Relaxed structures: PbZn7O8

Biaxial strain was applied to PbZn7O8 in the (0001) plane. Positive strain is tensile. Indices refer to the conventional cell of the ordered crystal (P3m1). The atoms and the rest of the lattice relaxed, so that the only stress is the imposed one.

PbZn7O8 (P3m1), +1.5% biaxial strain in the (0001) plane, relaxed in r2SCAN (VASP):
{"group": "P3m1", "cell": {"a": 6.719, "c": 5.309}, "sites": [["O", "1a", 0, 0, 0.5054], ["O", "1b", "1/3", "2/3", 0.8728], ["O", "3d", 0.0032, 0.5016, 0.3693], ["O", "3d", 0.374, 0.187, 0.8623], ["Pb", "1a", 0, 0, 0.99], ["Zn", "1b", "1/3", "2/3", 0.4909], ["Zn", "3d", 0.002, 0.501, 0.9919], ["Zn", "3d", 0.3453, 0.1727, 0.4918]]}

PbZn7O8 (P3m1), +1.5% biaxial strain in the (0001) plane, relaxed in PBEsol (VASP):
{"group": "P3m1", "cell": {"a": 6.703, "c": 5.301}, "sites": [["O", "1a", 0, 0, 0.4972], ["O", "1b", "1/3", "2/3", 0.8731], ["O", "3d", 0.0032, 0.5016, 0.3698], ["O", "3d", 0.3727, 0.1863, 0.8626], ["Pb", "1a", 0, 0, 0.9951], ["Zn", "1b", "1/3", "2/3", 0.4914], ["Zn", "3d", 0.0025, 0.5012, 0.9924], ["Zn", "3d", 0.3451, 0.1726, 0.4914]]}

PbZn7O8 (P3m1), +3% biaxial strain in the (0001) plane, relaxed in r2SCAN (VASP):
{"group": "P3m1", "cell": {"a": 6.818, "c": 5.234}, "sites": [["O", "1a", 0, 0, 0.5046], ["O", "1b", "1/3", "2/3", 0.8765], ["O", "3d", 0.0033, 0.5017, 0.3729], ["O", "3d", 0.375, 0.1875, 0.8656], ["Pb", "1a", 0, 0, 0.9833], ["Zn", "1b", "1/3", "2/3", 0.4888], ["Zn", "3d", 0.0017, 0.5009, 0.9892], ["Zn", "3d", 0.3462, 0.1731, 0.4896]]}

PbZn7O8 (P3m1), +3% biaxial strain in the (0001) plane, relaxed in PBEsol (VASP):
{"group": "P3m1", "cell": {"a": 6.802, "c": 5.225}, "sites": [["O", "1a", 0, 0, 0.4994], ["O", "1b", "1/3", "2/3", 0.8766], ["O", "3d", 0.0033, 0.5017, 0.3733], ["O", "3d", 0.3738, 0.1869, 0.866], ["Pb", "1a", 0, 0, 0.9868], ["Zn", "1b", "1/3", "2/3", 0.4887], ["Zn", "3d", 0.0022, 0.5011, 0.9895], ["Zn", "3d", 0.3457, 0.1728, 0.4891]]}

PbZn7O8 (P3m1), +4.5% biaxial strain in the (0001) plane, relaxed in r2SCAN (VASP):
{"group": "P3m1", "cell": {"a": 6.917, "c": 5.16}, "sites": [["O", "1a", 0, 0, 0.502], ["O", "1b", "1/3", "2/3", 0.8797], ["O", "3d", 0.0033, 0.5017, 0.3763], ["O", "3d", 0.3756, 0.1878, 0.8697], ["Pb", "1a", 0, 0, 0.9788], ["Zn", "1b", "1/3", "2/3", 0.4855], ["Zn", "3d", 0.0013, 0.5006, 0.9858], ["Zn", "3d", 0.3476, 0.1738, 0.4879]]}

PbZn7O8 (P3m1), +4.5% biaxial strain in the (0001) plane, relaxed in PBEsol (VASP):
{"group": "P3m1", "cell": {"a": 6.901, "c": 5.148}, "sites": [["O", "1a", 0, 0, 0.4962], ["O", "1b", "1/3", "2/3", 0.8802], ["O", "3d", 0.0034, 0.5017, 0.3769], ["O", "3d", 0.3745, 0.1873, 0.8699], ["Pb", "1a", 0, 0, 0.9811], ["Zn", "1b", "1/3", "2/3", 0.486], ["Zn", "3d", 0.0019, 0.501, 0.9865], ["Zn", "3d", 0.3467, 0.1733, 0.4872]]}

PbZn7O8 (P3m1), +4.5% biaxial strain in the (0001) plane, other dimensions held, relaxed in r2SCAN (VASP):
{"group": "P3m1", "cell": {"a": 6.917, "c": 5.385}, "sites": [["O", "1a", 0, 0, 0.5091], ["O", "1b", "1/3", "2/3", 0.8742], ["O", "3d", 0.0023, 0.5012, 0.3705], ["O", "3d", 0.3758, 0.1879, 0.8634], ["Pb", "1a", 0, 0, 0.9714], ["Zn", "1b", "1/3", "2/3", 0.4915], ["Zn", "3d", 0.3473, 0.1737, 0.4939], ["Zn", "3d", 0.5004, 0.0008, 0.9918]]}

PbZn7O8 (P3m1), +4.5% biaxial strain in the (0001) plane, other dimensions held, relaxed in PBEsol (VASP):
{"group": "P3m1", "cell": {"a": 6.901, "c": 5.382}, "sites": [["O", "1a", 0, 0, 0.5053], ["O", "1b", "1/3", "2/3", 0.8745], ["O", "3d", 0.0024, 0.5012, 0.3707], ["O", "3d", 0.3745, 0.1873, 0.8638], ["Pb", "1a", 0, 0, 0.9745], ["Zn", "1b", "1/3", "2/3", 0.4913], ["Zn", "3d", 0.3465, 0.1732, 0.4933], ["Zn", "3d", 0.5001, 0.0001, 0.9921]]}
